Relaxed crystal structures

TlSr2CuO5 (P4/mmm), relaxed in r2SCAN+rVV10:
{"group": "P4/mmm", "cell": {"a": 3.672, "c": 8.94}, "sites": [["Tl", "1a", 0, 0, 0], ["Sr", "2h", 0.5, 0.5, 0.2874], ["Cu", "1b", 0, 0, 0.5], ["O", "1c", 0.5, 0.5, 0], ["O", "2e", 0, 0.5, 0.5], ["O", "2g", 0, 0, 0.2321]]}

SrAuO2 (P4/mmm), relaxed in r2SCAN+rVV10:
{"group": "P4/mmm", "cell": {"a": 4.213, "c": 3.351}, "sites": [["Sr", "1d", 0.5, 0.5, 0.5], ["Au", "1a", 0, 0, 0], ["O", "2f", 0, 0.5, 0]]}

Sr2AgO3 (Immm), relaxed in r2SCAN+rVV10:
{"group": "Immm", "cell": {"a": 3.438, "b": 4.143, "c": 13.008}, "sites": [["Sr", "4i", 0, 0, 0.351], ["Ag", "2a", 0, 0, 0], ["O", "4i", 0, 0, 0.1635], ["O", "2d", 0, 0.5, 0]]}

Sr2CaAg2O5 (Immm), relaxed in r2SCAN+rVV10:
{"group": "Immm", "cell": {"a": 3.303, "b": 4.146, "c": 21.176}, "sites": [["Ca", "2a", 0, 0, 0], ["Sr", "4i", 0, 0, 0.187], ["Ag", "4i", 0, 0, 0.4027], ["O", "2c", 0.5, 0.5, 0], ["O", "4i", 0, 0, 0.3024], ["O", "4j", 0.5, 0, 0.0915]]}
